Relaxed surfaces of NdPt2Sn (P63/mmc)

Miller indices refer to the conventional cell with roughly a = 4.5 Å, c = 9.2 Å. A slab's termination, or an adsorbate's site, needn't be the most stable one. Unless it was free, the lattice is the bulk crystal's, which may come from another functional.

A (10-13) slab (12 Nd, 24 Pt and 12 Sn atoms), relaxed in RPBE:
48
Lattice="4.6539 0 0 0 30.6883 0 0 0 22.9642" pbc="T T F"
Sn 0 2.969 7.733
Pt 0 0.443 8.906
Pt 2.327 2.265 8.914
Nd 2.327 5.399 8.886
Sn 2.327 8.984 8.86
Pt 2.327 15.571 8.94
Nd 0 20.765 8.914
Sn 0 24.242 8.872
Pt 2.327 25.704 9.125
Pt 0 10.48 9.2
Pt 2.327 22.734 9.226
Nd 0 27.776 9.225
Pt 0 7.494 9.26
Nd 2.327 12.51 9.382
Pt 0 17.711 9.372
Sn 2.327 30.316 9.929
Sn 0 15.008 10.122
Pt 2.327 27.825 11.043
Nd 2.327 17.616 11.13
Nd 0 2.311 11.153
Pt 2.327 7.31 11.197
Pt 0 12.523 11.272
Pt 0 22.666 11.269
Sn 0 5.816 11.482
Sn 2.327 21.16 11.482
Pt 0 19.654 11.695
Pt 0 29.798 11.693
Pt 2.327 4.322 11.767
Nd 0 9.321 11.811
Nd 2.327 24.705 11.834
Pt 2.327 14.496 11.921
Sn 0 27.313 12.842
Sn 2.327 12.005 13.036
Pt 0 24.61 13.592
Nd 2.327 29.81 13.582
Pt 0 4.138 13.704
Nd 0 14.544 13.739
Pt 2.327 19.587 13.738
Pt 0 1.152 13.764
Pt 2.327 16.617 13.84
Pt 2.327 26.75 14.024
Sn 2.327 2.648 14.104
Nd 2.327 6.233 14.079
Pt 2.327 9.367 14.051
Pt 0 11.189 14.058
Sn 0 18.079 14.092
Nd 0 21.556 14.05
Sn 0 8.664 15.231

A (10-13) slab with C added as an adsorbate (1 C, 24 Nd, 48 Pt and 24 Sn atoms), relaxed in RPBE with the first 62 atoms held:
97
Lattice="9.3078 0 0 0 30.6883 0 0 0 22.9642" pbc="T T F"
Sn 0 2.969 6.483
Sn 4.654 2.969 6.483
Nd 2.327 5.399 7.636
Nd 6.981 5.399 7.636
Sn 2.327 8.984 7.61
Sn 6.981 8.984 7.61
Sn 0 24.242 7.622
Sn 4.654 24.242 7.622
Pt 0 0.443 7.656
Pt 4.654 0.443 7.656
Pt 2.327 2.265 7.664
Pt 6.981 2.265 7.664
Pt 2.327 15.571 7.69
Pt 6.981 15.571 7.69
Nd 0 20.765 7.664
Nd 4.654 20.765 7.664
Pt 2.327 25.704 7.875
Pt 6.981 25.704 7.875
Pt 0 7.494 8.01
Pt 4.654 7.494 8.01
Pt 0 10.48 7.95
Pt 4.654 10.48 7.95
Pt 2.327 22.734 7.976
Pt 6.981 22.734 7.976
Nd 0 27.776 7.975
Nd 4.654 27.776 7.975
Nd 2.327 12.51 8.132
Nd 6.981 12.51 8.132
Pt 0 17.711 8.122
Pt 4.654 17.711 8.122
Sn 2.327 30.316 8.679
Sn 6.981 30.316 8.679
Sn 0 15.008 8.872
Sn 4.654 15.008 8.872
Pt 2.327 27.825 9.793
Pt 6.981 27.825 9.793
Nd 0 2.311 9.903
Nd 4.654 2.311 9.903
Pt 2.327 7.31 9.947
Pt 6.981 7.31 9.947
Nd 2.327 17.616 9.88
Nd 6.981 17.616 9.88
Pt 0 12.523 10.022
Pt 4.654 12.523 10.022
Pt 0 22.666 10.019
Pt 4.654 22.666 10.019
Sn 0 5.816 10.232
Sn 4.654 5.816 10.232
Sn 2.327 21.16 10.232
Sn 6.981 21.16 10.232
Pt 0 19.654 10.445
Pt 4.654 19.654 10.445
Pt 0 29.798 10.443
Pt 4.654 29.798 10.443
Pt 2.327 4.322 10.517
Pt 6.981 4.322 10.517
Nd 0 9.321 10.561
Nd 4.654 9.321 10.561
Nd 2.327 24.705 10.584
Nd 6.981 24.705 10.584
Pt 2.327 14.496 10.671
Pt 6.981 14.496 10.671
Sn 0 27.283 11.203
Sn 2.325 11.994 11.786
Sn 6.983 11.994 11.786
Pt 4.654 24.495 12.274
Nd 2.333 29.739 12.33
Nd 6.974 29.739 12.33
Pt 0 24.408 12.401
Pt 4.654 1.145 12.514
Pt 0 1.151 12.503
Pt 0 4.135 12.457
Pt 4.654 4.138 12.454
Nd 0 14.531 12.486
Nd 4.654 14.535 12.491
Pt 2.332 19.549 12.477
Pt 6.975 19.549 12.477
Pt 2.329 16.594 12.593
Pt 6.979 16.594 12.593
Sn 4.654 27.21 12.62
Sn 2.33 2.62 12.845
Sn 6.978 2.62 12.845
Nd 2.329 6.221 12.826
Nd 6.979 6.221 12.826
Pt 2.327 9.355 12.802
Pt 6.981 9.355 12.802
Pt 0 11.177 12.811
Pt 4.654 11.179 12.807
Sn 0 18.025 12.833
Nd 0 21.463 12.841
Nd 4.654 21.48 12.806
Sn 4.654 18.04 12.855
Pt 1.886 26.773 13.088
Pt 7.422 26.773 13.088
C 0 26.112 13.416
Sn 0 8.661 13.984
Sn 4.654 8.668 13.985

A (10-13) slab with C added as an adsorbate (1 C, 24 Nd, 48 Pt and 24 Sn atoms), relaxed in RPBE with the first 62 atoms held:
97
Lattice="9.3078 0 0 0 30.6883 0 0 0 22.9642" pbc="T T F"
Sn 0 2.969 6.483
Sn 4.654 2.969 6.483
Nd 2.327 5.399 7.636
Nd 6.981 5.399 7.636
Sn 2.327 8.984 7.61
Sn 6.981 8.984 7.61
Sn 0 24.242 7.622
Sn 4.654 24.242 7.622
Pt 0 0.443 7.656
Pt 4.654 0.443 7.656
Pt 2.327 2.265 7.664
Pt 6.981 2.265 7.664
Pt 2.327 15.571 7.69
Pt 6.981 15.571 7.69
Nd 0 20.765 7.664
Nd 4.654 20.765 7.664
Pt 2.327 25.704 7.875
Pt 6.981 25.704 7.875
Pt 0 7.494 8.01
Pt 4.654 7.494 8.01
Pt 0 10.48 7.95
Pt 4.654 10.48 7.95
Pt 2.327 22.734 7.976
Pt 6.981 22.734 7.976
Nd 0 27.776 7.975
Nd 4.654 27.776 7.975
Nd 2.327 12.51 8.132
Nd 6.981 12.51 8.132
Pt 0 17.711 8.122
Pt 4.654 17.711 8.122
Sn 2.327 30.316 8.679
Sn 6.981 30.316 8.679
Sn 0 15.008 8.872
Sn 4.654 15.008 8.872
Pt 2.327 27.825 9.793
Pt 6.981 27.825 9.793
Nd 0 2.311 9.903
Nd 4.654 2.311 9.903
Pt 2.327 7.31 9.947
Pt 6.981 7.31 9.947
Nd 2.327 17.616 9.88
Nd 6.981 17.616 9.88
Pt 0 12.523 10.022
Pt 4.654 12.523 10.022
Pt 0 22.666 10.019
Pt 4.654 22.666 10.019
Sn 0 5.816 10.232
Sn 4.654 5.816 10.232
Sn 2.327 21.16 10.232
Sn 6.981 21.16 10.232
Pt 0 19.654 10.445
Pt 4.654 19.654 10.445
Pt 0 29.798 10.443
Pt 4.654 29.798 10.443
Pt 2.327 4.322 10.517
Pt 6.981 4.322 10.517
Nd 0 9.321 10.561
Nd 4.654 9.321 10.561
Nd 2.327 24.705 10.584
Nd 6.981 24.705 10.584
Pt 2.327 14.496 10.671
Pt 6.981 14.496 10.671
Sn 0 27.212 11.513
Sn 4.654 27.303 11.563
Sn 2.322 12.017 11.773
Sn 6.986 12.017 11.773
C 0 0.009 12.171
Pt 4.654 24.622 12.347
Pt 0 24.569 12.351
Nd 2.396 29.782 12.431
Nd 6.912 29.782 12.431
Pt 4.654 1.188 12.54
Pt 0 4.306 12.483
Pt 4.654 4.319 12.505
Nd 0 14.556 12.49
Nd 4.654 14.555 12.492
Pt 2.327 19.58 12.488
Pt 6.981 19.58 12.488
Pt 2.328 16.615 12.589
Pt 6.98 16.615 12.589
Nd 2.294 6.336 12.817
Nd 7.013 6.336 12.817
Pt 2.327 9.419 12.849
Pt 6.981 9.419 12.849
Pt 0 11.219 12.804
Pt 4.654 11.23 12.788
Sn 0 18.074 12.849
Nd 0 21.54 12.802
Nd 4.654 21.555 12.791
Pt 2.325 26.762 12.781
Pt 6.983 26.762 12.781
Sn 4.654 18.08 12.856
Sn 2.425 2.799 12.965
Sn 6.883 2.799 12.965
Pt 0 1.638 13.076
Sn 0 8.766 14.064
Sn 4.654 8.779 14.061

A (10-13) slab with C added as an adsorbate (1 C, 24 Nd, 48 Pt and 24 Sn atoms), relaxed in RPBE with the first 62 atoms held:
97
Lattice="9.3078 0 0 0 30.6883 0 0 0 22.9642" pbc="T T F"
Sn 0 2.969 6.483
Sn 4.654 2.969 6.483
Nd 2.327 5.399 7.636
Nd 6.981 5.399 7.636
Sn 2.327 8.984 7.61
Sn 6.981 8.984 7.61
Sn 0 24.242 7.622
Sn 4.654 24.242 7.622
Pt 0 0.443 7.656
Pt 4.654 0.443 7.656
Pt 2.327 2.265 7.664
Pt 6.981 2.265 7.664
Pt 2.327 15.571 7.69
Pt 6.981 15.571 7.69
Nd 0 20.765 7.664
Nd 4.654 20.765 7.664
Pt 2.327 25.704 7.875
Pt 6.981 25.704 7.875
Pt 0 7.494 8.01
Pt 4.654 7.494 8.01
Pt 0 10.48 7.95
Pt 4.654 10.48 7.95
Pt 2.327 22.734 7.976
Pt 6.981 22.734 7.976
Nd 0 27.776 7.975
Nd 4.654 27.776 7.975
Nd 2.327 12.51 8.132
Nd 6.981 12.51 8.132
Pt 0 17.711 8.122
Pt 4.654 17.711 8.122
Sn 2.327 30.316 8.679
Sn 6.981 30.316 8.679
Sn 0 15.008 8.872
Sn 4.654 15.008 8.872
Pt 2.327 27.825 9.793
Pt 6.981 27.825 9.793
Nd 0 2.311 9.903
Nd 4.654 2.311 9.903
Pt 2.327 7.31 9.947
Pt 6.981 7.31 9.947
Nd 2.327 17.616 9.88
Nd 6.981 17.616 9.88
Pt 0 12.523 10.022
Pt 4.654 12.523 10.022
Pt 0 22.666 10.019
Pt 4.654 22.666 10.019
Sn 0 5.816 10.232
Sn 4.654 5.816 10.232
Sn 2.327 21.16 10.232
Sn 6.981 21.16 10.232
Pt 0 19.654 10.445
Pt 4.654 19.654 10.445
Pt 0 29.798 10.443
Pt 4.654 29.798 10.443
Pt 2.327 4.322 10.517
Pt 6.981 4.322 10.517
Nd 0 9.321 10.561
Nd 4.654 9.321 10.561
Nd 2.327 24.705 10.584
Nd 6.981 24.705 10.584
Pt 2.327 14.496 10.671
Pt 6.981 14.496 10.671
Sn 0 27.315 11.583
Sn 4.654 27.296 11.56
Sn 2.34 11.998 11.779
Sn 6.967 11.998 11.779
Pt 0 24.617 12.35
Pt 4.654 24.611 12.346
Nd 2.334 29.793 12.342
Nd 6.974 29.793 12.342
Pt 4.654 4.053 12.402
Pt 0 1.136 12.476
Pt 4.654 1.129 12.52
Nd 0 14.538 12.491
Nd 4.654 14.547 12.486
Pt 2.324 19.579 12.486
Pt 6.983 19.579 12.486
Pt 2.322 16.609 12.586
Pt 6.986 16.609 12.586
Sn 2.307 2.617 12.816
Sn 7.001 2.617 12.816
Pt 0 4.09 12.832
Pt 0 11.219 12.774
Pt 4.654 11.227 12.819
Nd 0 21.556 12.793
Nd 4.654 21.551 12.792
Pt 2.329 26.742 12.781
Pt 6.979 26.742 12.781
C 0 6.111 12.928
Nd 2.467 6.294 12.86
Nd 6.841 6.294 12.86
Pt 2.298 9.403 12.861
Pt 7.009 9.403 12.861
Sn 0 18.078 12.856
Sn 4.654 18.079 12.851
Sn 0 8.314 13.828
Sn 4.654 8.814 14.073

A (10-13) slab with C added as an adsorbate (1 C, 24 Nd, 48 Pt and 24 Sn atoms), relaxed in RPBE with the first 62 atoms held:
97
Lattice="9.3078 0 0 0 30.6883 0 0 0 22.9642" pbc="T T F"
Sn 0 2.969 6.483
Sn 4.654 2.969 6.483
Nd 2.327 5.399 7.636
Nd 6.981 5.399 7.636
Sn 2.327 8.984 7.61
Sn 6.981 8.984 7.61
Sn 0 24.242 7.622
Sn 4.654 24.242 7.622
Pt 0 0.443 7.656
Pt 4.654 0.443 7.656
Pt 2.327 2.265 7.664
Pt 6.981 2.265 7.664
Pt 2.327 15.571 7.69
Pt 6.981 15.571 7.69
Nd 0 20.765 7.664
Nd 4.654 20.765 7.664
Pt 2.327 25.704 7.875
Pt 6.981 25.704 7.875
Pt 0 7.494 8.01
Pt 4.654 7.494 8.01
Pt 0 10.48 7.95
Pt 4.654 10.48 7.95
Pt 2.327 22.734 7.976
Pt 6.981 22.734 7.976
Nd 0 27.776 7.975
Nd 4.654 27.776 7.975
Nd 2.327 12.51 8.132
Nd 6.981 12.51 8.132
Pt 0 17.711 8.122
Pt 4.654 17.711 8.122
Sn 2.327 30.316 8.679
Sn 6.981 30.316 8.679
Sn 0 15.008 8.872
Sn 4.654 15.008 8.872
Pt 2.327 27.825 9.793
Pt 6.981 27.825 9.793
Nd 0 2.311 9.903
Nd 4.654 2.311 9.903
Pt 2.327 7.31 9.947
Pt 6.981 7.31 9.947
Nd 2.327 17.616 9.88
Nd 6.981 17.616 9.88
Pt 0 12.523 10.022
Pt 4.654 12.523 10.022
Pt 0 22.666 10.019
Pt 4.654 22.666 10.019
Sn 0 5.816 10.232
Sn 4.654 5.816 10.232
Sn 2.327 21.16 10.232
Sn 6.981 21.16 10.232
Pt 0 19.654 10.445
Pt 4.654 19.654 10.445
Pt 0 29.798 10.443
Pt 4.654 29.798 10.443
Pt 2.327 4.322 10.517
Pt 6.981 4.322 10.517
Nd 0 9.321 10.561
Nd 4.654 9.321 10.561
Nd 2.327 24.705 10.584
Nd 6.981 24.705 10.584
Pt 2.327 14.496 10.671
Pt 6.981 14.496 10.671
Sn 0 27.426 11.544
Sn 4.654 27.381 11.736
Sn 2.328 12 11.777
Sn 6.98 11.999 11.777
C 0.001 23.605 11.786
Pt 4.655 24.601 12.317
Nd 2.339 29.842 12.344
Nd 6.968 29.841 12.344
Pt 0 1.163 12.51
Pt 4.654 1.176 12.52
Pt 0 4.146 12.458
Pt 4.654 4.152 12.459
Nd 0 14.543 12.486
Nd 4.654 14.539 12.489
Pt 2.329 19.576 12.484
Pt 6.979 19.575 12.484
Pt 2.336 16.603 12.586
Pt 6.972 16.603 12.586
Nd 2.328 6.242 12.824
Nd 6.98 6.242 12.824
Pt 2.327 9.367 12.809
Pt 6.98 9.366 12.809
Pt 0 11.186 12.804
Pt 4.654 11.184 12.807
Sn 0 18.033 12.809
Sn 4.654 18.072 12.84
Nd 4.655 21.547 12.789
Pt 2.289 26.76 12.776
Pt 7.019 26.76 12.777
Sn 2.325 2.657 12.871
Sn 6.982 2.657 12.871
Pt 9.307 25.127 12.859
Nd -0.001 21.412 12.961
Sn 0 8.679 13.999
Sn 4.654 8.674 14

A (10-13) slab (24 Nd, 48 Pt and 24 Sn atoms), relaxed in RPBE with the first 62 atoms held:
96
Lattice="9.3078 0 0 0 30.6883 0 0 0 22.9642" pbc="T T F"
Sn 0 2.969 6.483
Sn 4.654 2.969 6.483
Nd 2.327 5.399 7.636
Nd 6.981 5.399 7.636
Sn 2.327 8.984 7.61
Sn 6.981 8.984 7.61
Sn 0 24.242 7.622
Sn 4.654 24.242 7.622
Pt 0 0.443 7.656
Pt 4.654 0.443 7.656
Pt 2.327 2.265 7.664
Pt 6.981 2.265 7.664
Pt 2.327 15.571 7.69
Pt 6.981 15.571 7.69
Nd 0 20.765 7.664
Nd 4.654 20.765 7.664
Pt 2.327 25.704 7.875
Pt 6.981 25.704 7.875
Pt 0 7.494 8.01
Pt 4.654 7.494 8.01
Pt 0 10.48 7.95
Pt 4.654 10.48 7.95
Pt 2.327 22.734 7.976
Pt 6.981 22.734 7.976
Nd 0 27.776 7.975
Nd 4.654 27.776 7.975
Nd 2.327 12.51 8.132
Nd 6.981 12.51 8.132
Pt 0 17.711 8.122
Pt 4.654 17.711 8.122
Sn 2.327 30.316 8.679
Sn 6.981 30.316 8.679
Sn 0 15.008 8.872
Sn 4.654 15.008 8.872
Pt 2.327 27.825 9.793
Pt 6.981 27.825 9.793
Nd 0 2.311 9.903
Nd 4.654 2.311 9.903
Pt 2.327 7.31 9.947
Pt 6.981 7.31 9.947
Nd 2.327 17.616 9.88
Nd 6.981 17.616 9.88
Pt 0 12.523 10.022
Pt 4.654 12.523 10.022
Pt 0 22.666 10.019
Pt 4.654 22.666 10.019
Sn 0 5.816 10.232
Sn 4.654 5.816 10.232
Sn 2.327 21.16 10.232
Sn 6.981 21.16 10.232
Pt 0 19.654 10.445
Pt 4.654 19.654 10.445
Pt 0 29.798 10.443
Pt 4.654 29.798 10.443
Pt 2.327 4.322 10.517
Pt 6.981 4.322 10.517
Nd 0 9.321 10.561
Nd 4.654 9.321 10.561
Nd 2.327 24.705 10.584
Nd 6.981 24.705 10.584
Pt 2.327 14.496 10.671
Pt 6.981 14.496 10.671
Sn 0 27.308 11.558
Sn 4.654 27.314 11.587
Sn 2.326 12.002 11.781
Sn 6.981 12.002 11.781
Pt 0 24.629 12.344
Pt 4.654 24.626 12.338
Nd 2.324 29.812 12.336
Nd 6.983 29.812 12.336
Pt 0 1.149 12.51
Pt 4.654 1.147 12.509
Pt 0 4.138 12.458
Pt 4.654 4.14 12.458
Nd 0 14.552 12.485
Nd 4.654 14.55 12.486
Pt 2.327 19.582 12.486
Pt 6.981 19.582 12.486
Pt 2.327 16.616 12.587
Pt 6.981 16.616 12.587
Nd 2.326 6.233 12.825
Nd 6.982 6.233 12.825
Pt 2.327 9.363 12.797
Pt 6.981 9.363 12.797
Pt 0 11.191 12.805
Pt 4.654 11.193 12.804
Nd 0 21.556 12.793
Nd 4.654 21.553 12.793
Pt 2.319 26.765 12.785
Pt 6.989 26.765 12.785
Sn 2.328 2.641 12.863
Sn 6.98 2.641 12.863
Sn 0 18.079 12.856
Sn 4.654 18.078 12.857
Sn 0 8.678 13.992
Sn 4.654 8.683 13.995

A (10-13) slab with CH3 added as an adsorbate (1 C, 3 H, 24 Nd, 48 Pt and 24 Sn atoms), relaxed in RPBE with the first 62 atoms held:
100
Lattice="9.3078 0 0 0 30.6883 0 0 0 22.9642" pbc="T T F"
Sn 0 2.969 6.483
Sn 4.654 2.969 6.483
Nd 2.327 5.399 7.636
Nd 6.981 5.399 7.636
Sn 2.327 8.984 7.61
Sn 6.981 8.984 7.61
Sn 0 24.242 7.622
Sn 4.654 24.242 7.622
Pt 0 0.443 7.656
Pt 4.654 0.443 7.656
Pt 2.327 2.265 7.664
Pt 6.981 2.265 7.664
Pt 2.327 15.571 7.69
Pt 6.981 15.571 7.69
Nd 0 20.765 7.664
Nd 4.654 20.765 7.664
Pt 2.327 25.704 7.875
Pt 6.981 25.704 7.875
Pt 0 7.494 8.01
Pt 4.654 7.494 8.01
Pt 0 10.48 7.95
Pt 4.654 10.48 7.95
Pt 2.327 22.734 7.976
Pt 6.981 22.734 7.976
Nd 0 27.776 7.975
Nd 4.654 27.776 7.975
Nd 2.327 12.51 8.132
Nd 6.981 12.51 8.132
Pt 0 17.711 8.122
Pt 4.654 17.711 8.122
Sn 2.327 30.316 8.679
Sn 6.981 30.316 8.679
Sn 0 15.008 8.872
Sn 4.654 15.008 8.872
Pt 2.327 27.825 9.793
Pt 6.981 27.825 9.793
Nd 0 2.311 9.903
Nd 4.654 2.311 9.903
Pt 2.327 7.31 9.947
Pt 6.981 7.31 9.947
Nd 2.327 17.616 9.88
Nd 6.981 17.616 9.88
Pt 0 12.523 10.022
Pt 4.654 12.523 10.022
Pt 0 22.666 10.019
Pt 4.654 22.666 10.019
Sn 0 5.816 10.232
Sn 4.654 5.816 10.232
Sn 2.327 21.16 10.232
Sn 6.981 21.16 10.232
Pt 0 19.654 10.445
Pt 4.654 19.654 10.445
Pt 0 29.798 10.443
Pt 4.654 29.798 10.443
Pt 2.327 4.322 10.517
Pt 6.981 4.322 10.517
Nd 0 9.321 10.561
Nd 4.654 9.321 10.561
Nd 2.327 24.705 10.584
Nd 6.981 24.705 10.584
Pt 2.327 14.496 10.671
Pt 6.981 14.496 10.671
Sn -0.001 27.227 11.473
Sn 4.654 27.339 11.603
Sn 2.325 12.002 11.781
Sn 6.983 12.002 11.781
Pt 4.655 24.625 12.325
Nd 2.301 29.813 12.331
Nd 7.007 29.813 12.332
Pt 4.654 1.146 12.507
Pt 0 1.165 12.516
Pt 0 4.144 12.461
Pt 4.654 4.138 12.456
Nd 4.654 14.55 12.487
Nd 0 14.554 12.483
Pt 2.331 19.579 12.483
Pt 6.977 19.58 12.483
Pt 0.006 24.726 12.542
Pt 2.324 16.617 12.588
Pt 6.984 16.617 12.588
Nd 2.325 6.234 12.823
Nd 6.982 6.234 12.823
Pt 2.327 9.364 12.802
Pt 6.981 9.364 12.802
Pt 0 11.186 12.807
Pt 4.654 11.193 12.802
Nd 4.654 21.542 12.791
Nd 0.001 21.579 12.797
Pt 2.337 26.787 12.782
Pt 6.97 26.786 12.782
Sn 2.33 2.645 12.864
Sn 6.977 2.645 12.864
Sn 0 18.084 12.853
Sn 4.654 18.073 12.855
Sn 0 8.67 13.991
Sn 4.654 8.684 13.997
C 0.007 23.737 14.455
H 0.911 23.14 14.713
H 8.411 23.142 14.719
H 0.01 24.57 15.171

A (10-13) slab with CH3 added as an adsorbate (1 C, 3 H, 24 Nd, 48 Pt and 24 Sn atoms), relaxed in RPBE with the first 62 atoms held:
100
Lattice="9.3078 0 0 0 30.6883 0 0 0 22.9642" pbc="T T F"
Sn 0 2.969 6.483
Sn 4.654 2.969 6.483
Nd 2.327 5.399 7.636
Nd 6.981 5.399 7.636
Sn 2.327 8.984 7.61
Sn 6.981 8.984 7.61
Sn 0 24.242 7.622
Sn 4.654 24.242 7.622
Pt 0 0.443 7.656
Pt 4.654 0.443 7.656
Pt 2.327 2.265 7.664
Pt 6.981 2.265 7.664
Pt 2.327 15.571 7.69
Pt 6.981 15.571 7.69
Nd 0 20.765 7.664
Nd 4.654 20.765 7.664
Pt 2.327 25.704 7.875
Pt 6.981 25.704 7.875
Pt 0 7.494 8.01
Pt 4.654 7.494 8.01
Pt 0 10.48 7.95
Pt 4.654 10.48 7.95
Pt 2.327 22.734 7.976
Pt 6.981 22.734 7.976
Nd 0 27.776 7.975
Nd 4.654 27.776 7.975
Nd 2.327 12.51 8.132
Nd 6.981 12.51 8.132
Pt 0 17.711 8.122
Pt 4.654 17.711 8.122
Sn 2.327 30.316 8.679
Sn 6.981 30.316 8.679
Sn 0 15.008 8.872
Sn 4.654 15.008 8.872
Pt 2.327 27.825 9.793
Pt 6.981 27.825 9.793
Nd 0 2.311 9.903
Nd 4.654 2.311 9.903
Pt 2.327 7.31 9.947
Pt 6.981 7.31 9.947
Nd 2.327 17.616 9.88
Nd 6.981 17.616 9.88
Pt 0 12.523 10.022
Pt 4.654 12.523 10.022
Pt 0 22.666 10.019
Pt 4.654 22.666 10.019
Sn 0 5.816 10.232
Sn 4.654 5.816 10.232
Sn 2.327 21.16 10.232
Sn 6.981 21.16 10.232
Pt 0 19.654 10.445
Pt 4.654 19.654 10.445
Pt 0 29.798 10.443
Pt 4.654 29.798 10.443
Pt 2.327 4.322 10.517
Pt 6.981 4.322 10.517
Nd 0 9.321 10.561
Nd 4.654 9.321 10.561
Nd 2.327 24.705 10.584
Nd 6.981 24.705 10.584
Pt 2.327 14.496 10.671
Pt 6.981 14.496 10.671
Sn 0.002 27.307 11.535
Sn 4.648 27.307 11.537
Sn 2.327 12.003 11.779
Sn 6.981 12 11.775
Pt 4.706 24.595 12.316
Pt 9.256 24.595 12.316
Nd 6.981 29.817 12.328
Nd 2.328 29.89 12.332
Pt 4.666 1.172 12.513
Pt 9.296 1.172 12.513
Pt 4.655 4.152 12.461
Pt 9.307 4.152 12.461
Nd -0.001 14.549 12.487
Nd 4.654 14.549 12.487
Pt 2.327 19.583 12.488
Pt 6.981 19.572 12.486
Pt 2.327 16.612 12.587
Pt 6.981 16.614 12.587
Pt 6.979 26.737 12.743
Nd 2.327 6.248 12.821
Nd 6.981 6.245 12.824
Pt 2.327 9.369 12.809
Pt 6.981 9.369 12.807
Pt 0 11.192 12.804
Pt 4.654 11.192 12.804
Nd 4.662 21.539 12.792
Nd 9.299 21.538 12.792
Sn 2.327 2.666 12.871
Sn 6.981 2.66 12.875
Sn 0.003 18.07 12.852
Sn 4.65 18.07 12.853
Pt 2.323 27.008 12.857
Sn -0.001 8.685 14.001
Sn 4.655 8.685 14.001
C 2.32 26.821 14.935
H 1.961 25.808 15.175
H 3.334 26.951 15.338
H 1.639 27.547 15.407

A (10-13) slab with CH3 added as an adsorbate (1 C, 3 H, 24 Nd, 48 Pt and 24 Sn atoms), relaxed in RPBE with the first 62 atoms held:
100
Lattice="9.3078 0 0 0 30.6883 0 0 0 22.9642" pbc="T T F"
Sn 0 2.969 6.483
Sn 4.654 2.969 6.483
Nd 2.327 5.399 7.636
Nd 6.981 5.399 7.636
Sn 2.327 8.984 7.61
Sn 6.981 8.984 7.61
Sn 0 24.242 7.622
Sn 4.654 24.242 7.622
Pt 0 0.443 7.656
Pt 4.654 0.443 7.656
Pt 2.327 2.265 7.664
Pt 6.981 2.265 7.664
Pt 2.327 15.571 7.69
Pt 6.981 15.571 7.69
Nd 0 20.765 7.664
Nd 4.654 20.765 7.664
Pt 2.327 25.704 7.875
Pt 6.981 25.704 7.875
Pt 0 7.494 8.01
Pt 4.654 7.494 8.01
Pt 0 10.48 7.95
Pt 4.654 10.48 7.95
Pt 2.327 22.734 7.976
Pt 6.981 22.734 7.976
Nd 0 27.776 7.975
Nd 4.654 27.776 7.975
Nd 2.327 12.51 8.132
Nd 6.981 12.51 8.132
Pt 0 17.711 8.122
Pt 4.654 17.711 8.122
Sn 2.327 30.316 8.679
Sn 6.981 30.316 8.679
Sn 0 15.008 8.872
Sn 4.654 15.008 8.872
Pt 2.327 27.825 9.793
Pt 6.981 27.825 9.793
Nd 0 2.311 9.903
Nd 4.654 2.311 9.903
Pt 2.327 7.31 9.947
Pt 6.981 7.31 9.947
Nd 2.327 17.616 9.88
Nd 6.981 17.616 9.88
Pt 0 12.523 10.022
Pt 4.654 12.523 10.022
Pt 0 22.666 10.019
Pt 4.654 22.666 10.019
Sn 0 5.816 10.232
Sn 4.654 5.816 10.232
Sn 2.327 21.16 10.232
Sn 6.981 21.16 10.232
Pt 0 19.654 10.445
Pt 4.654 19.654 10.445
Pt 0 29.798 10.443
Pt 4.654 29.798 10.443
Pt 2.327 4.322 10.517
Pt 6.981 4.322 10.517
Nd 0 9.321 10.561
Nd 4.654 9.321 10.561
Nd 2.327 24.705 10.584
Nd 6.981 24.705 10.584
Pt 2.327 14.496 10.671
Pt 6.981 14.496 10.671
Sn 0.002 27.313 11.575
Sn 4.652 27.313 11.575
Sn 2.327 12.001 11.786
Sn 6.981 11.996 11.77
Pt 4.66 24.627 12.341
Pt 9.302 24.627 12.341
Nd 2.327 29.815 12.339
Nd 6.981 29.812 12.337
Pt 0.001 1.151 12.51
Pt 4.653 1.151 12.51
Pt 0 4.138 12.458
Pt 4.654 4.138 12.458
Nd 0.008 14.536 12.484
Nd 4.646 14.536 12.484
Pt 6.981 19.617 12.507
Pt 2.327 16.64 12.58
Pt 6.981 16.625 12.577
Pt 2.328 19.727 12.607
Nd 2.327 6.235 12.823
Nd 6.981 6.232 12.825
Pt 2.327 9.363 12.808
Pt 6.981 9.362 12.805
Pt 4.656 11.188 12.805
Pt 9.305 11.188 12.805
Sn 0 18.059 12.774
Sn 4.654 18.059 12.775
Nd 4.702 21.599 12.819
Nd 9.26 21.598 12.819
Pt 2.327 26.763 12.784
Pt 6.981 26.766 12.78
Sn 2.327 2.641 12.863
Sn 6.981 2.642 12.861
Sn 0 8.679 13.998
Sn 4.654 8.679 13.999
H 2.325 22.047 14.362
C 2.324 20.935 14.453
H 1.461 20.682 15.097
H 3.182 20.68 15.101
